Relaxed structures: C2/m AlWO4(20-1) on P-4m2 AlInP2(100) [zincblende (110)]

2 cells of AlWO4(20-1) on 3 of AlInP2(100), with [010] along [001]; the film is strained by −0.4% and −4.8% in the plane and +0.8% along its normal. The learned potential PET-MAD placed the film on the substrate, for up to three pairs of terminations. DFT then relaxed up to 6 Å on each side of the interface, with the rest of the substrate held and the rest of the film rigid, and the same atoms of each slab alone.

The interface (43 Al, 15 In, 112 O, 30 P and 28 W atoms), relaxed in r2SCAN+rVV10:
228
Lattice="0 5.688 0 -11.9988 0 0 0 0 56" pbc="T T F"
P -10.004 3.938 6.835
P -6.004 3.938 6.835
P -2.005 3.938 6.835
In -8.005 5.266 7.417
In -4.005 5.266 7.417
In -0.006 5.266 7.417
Al -9.998 2.82 8.923
Al -5.999 2.82 8.923
Al -1.999 2.82 8.923
P -8 1.528 8.973
P -4 1.528 8.973
P 0 1.528 8.973
P -9.998 4.105 10.966
P -5.998 4.105 10.966
P -1.999 4.105 10.966
In -11.997 5.67 11.013
In -7.997 5.67 11.013
In -3.997 5.67 11.013
P -7.999 1.55 12.981
P -4 1.55 12.981
P 0 1.55 12.981
Al -9.999 2.844 12.981
Al -5.999 2.844 12.981
Al -2 2.844 12.981
In -7.999 0 14.981
In -4 0 14.981
In 0 0 14.981
P -9.999 4.138 14.981
P -5.999 4.138 14.981
P -2 4.138 14.981
P -7.999 1.55 16.98
P -4 1.55 16.98
P 0 1.55 16.98
Al -9.999 2.844 16.98
Al -5.999 2.844 16.98
Al -2 2.844 16.98
In -7.999 0 18.98
In -4 0 18.98
In 0 0 18.98
P -9.999 4.138 18.98
P -5.999 4.138 18.98
P -2 4.138 18.98
P -7.967 1.578 20.938
Al -9.966 2.812 20.928
P -3.999 1.526 21.016
P -0.007 1.526 21.027
Al -2.009 2.804 20.996
Al -5.998 2.883 20.989
P -9.859 4.256 22.763
P -6.085 4.312 22.901
In -0.026 5.423 22.862
In -3.951 5.599 23.002
In -8.009 0.294 23.105
P -2.029 3.927 23.135
P -11.717 1.373 24.728
Al -10.062 3.074 24.731
P -4.063 1.625 24.865
Al -6.003 3.093 24.888
P -8.066 1.816 25.112
Al -1.76 2.445 25.095
O -11.058 3.892 26.007
O -5.151 1.108 26.116
O -11.248 1.042 26.293
O -5.362 3.832 26.38
O -1.287 2.58 26.942
O -1.211 5.341 27.349
O -7.194 5.322 27.501
O -3.44 5.351 27.507
Al -8.339 1.081 27.632
O -9.443 5.3 27.636
O -3.398 2.454 27.746
O -9.469 2.553 27.671
W -11.334 2.698 27.675
W -11.311 5.107 27.656
W -5.307 2.298 27.799
O -7.183 2.504 27.753
Al -2.353 3.946 27.757
W -5.322 5.505 27.756
Al -2.276 1.031 27.919
Al -8.268 3.932 28.017
O -11.485 1.073 28.975
O -5.335 3.938 29.081
O -11.457 3.908 29.216
O -5.309 1.018 29.299
O -2.236 3.908 29.541
O -8.323 1.05 29.553
O -2.253 1.055 29.714
O -8.288 3.922 29.788
Al -11.356 1.064 30.865
Al -5.351 3.91 30.938
O -10.167 2.475 30.994
O -4.154 2.495 31.032
O -10.171 5.341 30.999
W -8.318 2.344 31.075
O -6.476 2.472 31.056
O -0.476 2.493 31.073
W -2.312 2.619 31.076
W -2.308 5.188 31.075
O -6.479 5.339 31.082
O -4.147 5.316 31.059
O -0.474 5.324 31.083
W -8.319 5.474 31.078
Al -5.292 1.058 31.194
Al -11.293 3.908 31.175
O -2.342 1.066 32.374
O -8.341 3.91 32.374
O -8.286 1.059 32.563
O -2.286 3.903 32.563
O -11.354 1.065 32.877
O -5.354 3.909 32.877
O -5.308 1.061 33.066
O -11.308 3.905 33.066
Al -2.37 1.068 34.251
Al -8.37 3.912 34.251
W -11.325 2.353 34.371
O -9.477 2.458 34.361
O -7.176 2.519 34.376
O -3.482 2.514 34.359
O -1.168 2.459 34.382
W -5.325 2.61 34.367
W -5.326 5.197 34.371
O -7.168 5.303 34.382
O -3.477 5.302 34.361
O -9.481 5.358 34.359
O -1.177 5.363 34.376
W -11.325 5.454 34.367
Al -8.281 1.063 34.488
Al -2.282 3.907 34.488
O -5.345 1.066 35.673
O -11.344 3.91 35.673
O -11.289 1.059 35.863
O -5.289 3.903 35.863
O -2.358 1.065 36.176
O -8.358 3.909 36.176
O -8.311 1.061 36.365
O -2.312 3.905 36.365
Al -5.373 1.068 37.55
Al -11.373 3.912 37.55
W -2.33 2.353 37.671
O -10.179 2.519 37.676
O -6.485 2.514 37.658
O -4.171 2.459 37.681
O -0.481 2.458 37.66
W -8.328 2.61 37.667
W -8.329 5.197 37.671
O -10.171 5.303 37.681
O -6.481 5.302 37.66
O -4.18 5.363 37.676
O -0.485 5.358 37.658
W -2.329 5.454 37.667
Al -11.284 1.063 37.787
Al -5.285 3.907 37.787
O -8.348 1.066 38.973
O -2.348 3.91 38.973
O -2.293 1.059 39.162
O -8.292 3.903 39.162
O -5.361 1.065 39.476
O -11.361 3.909 39.476
O -11.314 1.061 39.665
O -5.315 3.905 39.665
Al -8.376 1.068 40.85
Al -2.377 3.912 40.85
W -5.333 2.353 40.971
O -9.488 2.514 40.958
O -7.174 2.459 40.981
O -3.484 2.458 40.96
O -1.183 2.519 40.975
W -11.332 2.61 40.966
W -11.332 5.197 40.971
O -9.483 5.302 40.96
O -1.175 5.303 40.981
O -7.183 5.363 40.975
O -3.488 5.358 40.958
W -5.332 5.454 40.966
Al -2.288 1.063 41.087
Al -8.288 3.907 41.087
O -11.351 1.066 42.272
O -5.351 3.91 42.272
O -5.296 1.059 42.462
O -11.295 3.903 42.462
O -8.364 1.065 42.776
O -2.365 3.909 42.776
O -2.318 1.061 42.964
O -8.318 3.905 42.964
Al -11.381 1.062 44.188
W -8.337 2.352 44.24
W -2.339 2.62 44.237
Al -5.381 3.906 44.188
W -2.338 5.196 44.24
W -8.338 5.464 44.237
O -6.487 2.461 44.341
O -0.488 2.507 44.341
O -0.488 5.305 44.341
O -6.488 5.351 44.341
O -10.188 2.448 44.363
O -4.188 2.518 44.358
O -4.188 5.292 44.363
O -10.187 5.362 44.358
Al -5.296 1.062 44.483
Al -11.295 3.906 44.483
O -2.359 1.064 45.559
O -8.359 3.908 45.559
O -8.302 1.062 45.737
O -2.302 3.906 45.737
O -11.374 1.058 46.291
O -5.374 3.902 46.291
O -5.333 1.065 46.403
O -11.332 3.909 46.403
Al -2.389 1.065 47.319
Al -8.389 3.909 47.319
Al -8.314 1.064 47.493
Al -2.315 3.908 47.493
O -1.243 2.449 47.747
O -9.465 2.474 47.718
O -3.462 2.496 47.731
O -9.461 5.34 47.731
O -7.242 5.293 47.747
O -3.465 5.318 47.718
W -11.352 2.373 47.781
O -7.247 2.523 47.758
W -5.354 2.583 47.776
W -5.352 5.217 47.781
W -11.354 5.427 47.776
O -1.247 5.367 47.758
O -5.383 1.06 48.926
O -11.383 3.904 48.926
O -11.291 1.058 49.182
O -5.292 3.902 49.182

The strained slab of C2/m AlWO4(20-1) alone (28 Al, 112 O and 28 W atoms), relaxed in r2SCAN+rVV10:
168
Lattice="0 5.688 0 -11.9988 0 0 0 0 38.4" pbc="T T F"
O -5.649 1.062 7.757
O -11.648 3.906 7.757
O -11.181 1.061 7.941
O -5.181 3.905 7.941
O -3.299 2.445 9.01
O -9.298 2.522 9.001
O -9.299 5.289 9.01
O -3.298 5.366 9.001
W -5.191 2.364 9.113
W -11.188 2.606 9.115
W -11.19 5.208 9.113
W -5.189 5.45 9.115
O -1.081 2.479 9.343
O -7.08 5.323 9.343
Al -8.227 1.061 9.358
O -7.079 2.486 9.351
Al -2.227 3.905 9.358
O -1.08 5.33 9.351
Al -2.183 1.061 9.552
Al -8.182 3.905 9.552
O -11.175 1.064 10.511
O -5.175 3.908 10.511
O -5.172 1.062 10.641
O -11.171 3.905 10.641
O -8.396 1.061 11.139
O -2.397 3.905 11.139
O -2.341 1.06 11.332
O -8.341 3.904 11.332
Al -11.318 1.062 12.365
Al -5.318 3.906 12.365
O -6.462 2.471 12.5
O -0.462 2.497 12.498
O -6.461 5.341 12.499
O -0.463 5.315 12.5
Al -5.272 1.061 12.634
W -8.306 2.348 12.632
O -10.147 2.472 12.61
O -4.149 2.496 12.607
W -2.307 2.613 12.63
Al -11.272 3.905 12.634
W -2.307 5.192 12.632
O -10.148 5.34 12.607
O -4.147 5.316 12.611
W -8.306 5.457 12.63
O -2.32 1.064 13.908
O -8.319 3.908 13.908
O -8.264 1.056 14.098
O -2.265 3.9 14.098
O -11.332 1.062 14.411
O -5.333 3.906 14.411
O -5.287 1.058 14.6
O -11.286 3.902 14.6
Al -2.349 1.065 15.785
Al -8.348 3.909 15.785
W -11.304 2.35 15.906
O -9.455 2.456 15.895
O -7.154 2.516 15.911
O -3.46 2.511 15.893
O -1.147 2.456 15.916
W -5.304 2.608 15.902
W -5.304 5.194 15.906
O -7.146 5.3 15.916
O -3.456 5.3 15.895
O -9.459 5.355 15.893
O -1.155 5.36 15.911
W -11.303 5.452 15.902
Al -8.26 1.06 16.022
Al -2.26 3.904 16.022
O -5.323 1.064 17.208
O -11.322 3.908 17.208
O -11.267 1.056 17.397
O -5.268 3.9 17.397
O -2.337 1.062 17.711
O -8.336 3.906 17.711
O -8.29 1.058 17.9
O -2.29 3.902 17.9
Al -5.352 1.065 19.085
Al -11.351 3.909 19.085
W -2.308 2.35 19.206
O -10.157 2.516 19.21
O -6.463 2.511 19.193
O -4.15 2.456 19.216
O -0.459 2.456 19.195
W -8.307 2.608 19.201
W -8.307 5.194 19.206
O -10.149 5.3 19.216
O -6.459 5.3 19.195
O -4.158 5.36 19.21
O -0.464 5.355 19.193
W -2.307 5.452 19.201
Al -11.263 1.06 19.322
Al -5.263 3.904 19.322
O -8.326 1.064 20.507
O -2.327 3.908 20.507
O -2.271 1.056 20.697
O -8.271 3.9 20.697
O -5.34 1.062 21.011
O -11.339 3.906 21.011
O -11.293 1.058 21.199
O -5.293 3.902 21.199
Al -8.355 1.065 22.384
Al -2.355 3.909 22.384
W -5.311 2.35 22.505
O -9.466 2.511 22.492
O -7.153 2.456 22.515
O -3.463 2.456 22.494
O -1.162 2.516 22.51
W -11.31 2.608 22.501
W -11.311 5.194 22.505
O -9.462 5.3 22.494
O -1.153 5.3 22.515
O -7.161 5.36 22.51
O -3.467 5.355 22.492
W -5.311 5.452 22.501
Al -2.267 1.06 22.621
Al -8.266 3.904 22.621
O -11.329 1.064 23.807
O -5.33 3.908 23.807
O -5.274 1.056 23.996
O -11.274 3.9 23.996
O -8.343 1.062 24.31
O -2.343 3.906 24.31
O -2.297 1.058 24.499
O -8.296 3.902 24.499
Al -11.359 1.06 25.723
Al -5.36 3.904 25.723
W -8.316 2.349 25.775
W -2.317 2.618 25.772
W -2.316 5.193 25.775
W -8.316 5.462 25.772
O -10.166 2.445 25.897
O -6.465 2.458 25.875
O -4.166 2.515 25.892
O -0.467 2.504 25.876
O -6.466 5.348 25.876
O -4.167 5.289 25.897
O -0.466 5.303 25.875
O -10.166 5.359 25.892
Al -5.274 1.059 26.018
Al -11.273 3.903 26.018
O -2.338 1.061 27.093
O -8.337 3.905 27.093
O -8.28 1.059 27.272
O -2.281 3.903 27.272
O -11.352 1.056 27.825
O -5.353 3.9 27.825
O -5.311 1.062 27.937
O -11.311 3.906 27.937
Al -2.368 1.062 28.853
Al -8.367 3.906 28.853
Al -8.293 1.061 29.028
Al -2.293 3.905 29.028
W -11.33 2.37 29.315
O -1.221 2.446 29.282
O -9.443 2.471 29.253
O -7.225 2.52 29.293
O -3.44 2.494 29.266
W -5.333 2.58 29.311
W -5.331 5.214 29.315
O -9.44 5.338 29.266
O -7.221 5.29 29.282
O -3.444 5.315 29.253
W -11.332 5.424 29.311
O -1.226 5.364 29.293
O -5.361 1.057 30.461
O -11.361 3.901 30.461
O -11.27 1.055 30.716
O -5.27 3.899 30.716

The interface (43 Al, 15 In, 112 O, 30 P and 28 W atoms), relaxed in r2SCAN+rVV10:
228
Lattice="0 5.688 0 -11.9988 0 0 0 0 56" pbc="T T F"
P -8.002 1.447 6.603
P -4.002 1.447 6.603
P -0.003 1.447 6.603
Al -10.001 2.474 7.277
Al -6.002 2.474 7.277
Al -2.002 2.474 7.277
In -11.997 0.021 8.728
In -7.998 0.021 8.728
In -3.998 0.021 8.728
P -9.999 4.163 8.896
P -5.999 4.163 8.896
P -2 4.163 8.896
P -7.998 1.526 10.815
P -3.999 1.526 10.815
P 0.001 1.526 10.815
Al -9.998 2.829 10.872
Al -5.998 2.829 10.872
Al -1.999 2.829 10.872
In -7.999 0 12.844
In -4 0 12.844
In 0 0 12.844
P -9.999 4.138 12.844
P -5.999 4.138 12.844
P -2 4.138 12.844
P -7.999 1.55 14.844
P -4 1.55 14.844
P 0 1.55 14.844
Al -9.999 2.844 14.844
Al -5.999 2.844 14.844
Al -2 2.844 14.844
In -7.999 0 16.844
In -4 0 16.844
In 0 0 16.844
P -9.999 4.138 16.844
P -5.999 4.138 16.844
P -2 4.138 16.844
P -7.999 1.55 18.844
P -4 1.55 18.844
P 0 1.55 18.844
Al -9.999 2.844 18.844
Al -5.999 2.844 18.844
Al -2 2.844 18.844
P -6.029 4.143 20.82
In -11.951 5.645 20.815
In -4.014 5.641 20.802
In -8.003 0.069 20.899
P -9.953 4.128 20.857
P -1.984 4.128 20.881
P -11.923 1.547 22.784
P -4.002 1.531 22.788
Al -1.961 2.657 22.775
P -8 1.628 22.924
Al -5.973 2.9 22.854
Al -10.001 2.954 22.95
In -3.898 5.44 24.521
In -7.963 5.494 24.686
In -0.064 5.661 24.7
P -1.899 3.96 24.754
P -5.883 4.059 24.857
P -10.106 4.136 24.996
O -1.728 0.693 26.19
O -1.773 3.545 26.356
O -7.861 3.49 26.492
O -7.767 0.642 26.68
O -3.683 4.977 27.533
O -11.878 2.073 27.595
O -3.672 2.092 27.571
O -11.882 5.006 27.61
W -1.773 1.899 27.782
Al -10.807 3.534 27.837
W -1.78 5.174 27.817
O -9.648 2.094 27.919
O -5.901 2.127 27.867
W -7.776 2.209 27.933
O -5.911 4.925 27.916
Al -4.792 0.689 27.964
W -7.776 4.762 27.98
O -9.636 4.964 27.966
Al -4.704 3.525 28.078
Al -10.776 0.693 28.162
O -1.814 3.537 29.132
O -7.768 0.662 29.269
O -1.783 0.702 29.37
O -7.766 3.474 29.455
O -10.863 3.523 29.727
O -4.735 0.68 29.751
O -10.822 0.682 29.946
O -4.724 3.52 29.909
Al -1.814 3.525 31.007
Al -7.81 0.671 31.113
O -8.951 2.101 31.225
O -6.617 2.083 31.246
O -2.938 2.095 31.216
O -0.634 2.118 31.224
W -10.792 2.242 31.247
O -8.95 4.926 31.217
O -6.618 4.944 31.233
O -0.635 4.933 31.218
O -2.937 4.957 31.207
Al -1.756 0.683 31.333
W -4.775 1.968 31.255
W -10.793 4.807 31.25
W -4.776 5.075 31.254
Al -7.76 3.513 31.362
O -10.802 0.681 32.547
O -4.803 3.525 32.547
O -4.748 0.674 32.736
O -10.747 3.518 32.736
O -7.816 0.68 33.05
O -1.817 3.524 33.05
O -1.77 0.676 33.239
O -7.77 3.519 33.239
Al -10.831 0.683 34.424
Al -4.832 3.527 34.424
W -7.787 1.968 34.545
O -11.942 2.128 34.532
O -5.939 2.073 34.534
O -3.638 2.134 34.549
W -1.787 2.225 34.54
W -1.788 4.812 34.545
O -11.938 4.917 34.534
O -9.637 4.978 34.549
O -5.943 4.972 34.532
W -7.787 5.069 34.54
O -9.629 2.074 34.555
O -3.63 4.917 34.555
Al -4.743 0.678 34.661
Al -10.743 3.522 34.661
O -1.807 0.681 35.846
O -7.806 3.525 35.846
O -7.751 0.674 36.036
O -1.751 3.518 36.036
O -10.819 0.68 36.35
O -4.82 3.524 36.35
O -4.773 0.676 36.538
O -10.773 3.519 36.538
Al -1.835 0.683 37.723
Al -7.835 3.527 37.723
W -10.791 1.968 37.844
O -8.942 2.073 37.833
O -6.641 2.134 37.849
O -2.947 2.128 37.831
W -4.79 2.225 37.84
W -4.791 4.812 37.844
O -2.942 4.917 37.833
O -8.946 4.972 37.831
O -0.642 4.978 37.849
W -10.79 5.069 37.84
O -0.633 2.074 37.855
O -6.633 4.917 37.855
Al -7.746 0.678 37.96
Al -1.747 3.522 37.96
O -4.81 0.681 39.146
O -10.809 3.525 39.146
O -10.754 0.674 39.335
O -4.754 3.518 39.335
O -1.823 0.68 39.649
O -7.823 3.524 39.649
O -7.776 0.676 39.838
O -1.777 3.519 39.838
Al -4.838 0.683 41.023
Al -10.838 3.527 41.023
W -1.795 1.968 41.144
O -11.945 2.073 41.133
O -9.644 2.134 41.148
O -5.95 2.128 41.131
W -7.794 2.225 41.14
W -7.794 4.812 41.144
O -5.946 4.917 41.133
O -11.949 4.972 41.131
O -3.645 4.978 41.148
W -1.794 5.069 41.14
O -3.636 2.074 41.154
O -9.636 4.917 41.154
Al -10.749 0.678 41.26
Al -4.75 3.522 41.26
O -7.813 0.681 42.445
O -1.813 3.525 42.445
O -1.758 0.674 42.635
O -7.757 3.518 42.635
O -4.826 0.68 42.949
O -10.826 3.524 42.949
O -10.779 0.676 43.137
O -4.78 3.519 43.137
Al -7.843 0.677 44.361
W -4.799 1.966 44.414
W -10.8 2.235 44.41
Al -1.843 3.521 44.361
W -10.799 4.81 44.414
W -4.8 5.079 44.41
O -8.949 2.122 44.515
O -6.65 2.062 44.536
O -2.949 2.076 44.514
O -0.65 2.133 44.531
O -8.948 4.92 44.514
O -0.65 4.907 44.536
O -6.649 4.977 44.531
O -2.95 4.966 44.515
Al -1.758 0.677 44.657
Al -7.757 3.521 44.657
O -10.82 0.679 45.732
O -4.821 3.523 45.732
O -4.764 0.677 45.91
O -10.763 3.521 45.91
O -7.836 0.673 46.464
O -1.836 3.517 46.464
O -1.795 0.679 46.576
O -7.794 3.523 46.576
Al -10.85 0.679 47.492
Al -4.851 3.523 47.492
Al -4.776 0.678 47.666
Al -10.775 3.523 47.666
O -11.923 2.111 47.904
O -9.704 2.064 47.92
O -5.927 2.089 47.892
O -3.709 2.138 47.931
W -1.816 2.198 47.95
O -11.926 4.933 47.892
O -3.704 4.908 47.92
O -9.708 4.982 47.931
W -7.816 5.042 47.95
O -5.923 4.955 47.904
W -7.814 1.988 47.954
W -1.814 4.832 47.954
O -1.845 0.675 49.099
O -7.845 3.519 49.099
O -7.753 0.673 49.355
O -1.754 3.517 49.355
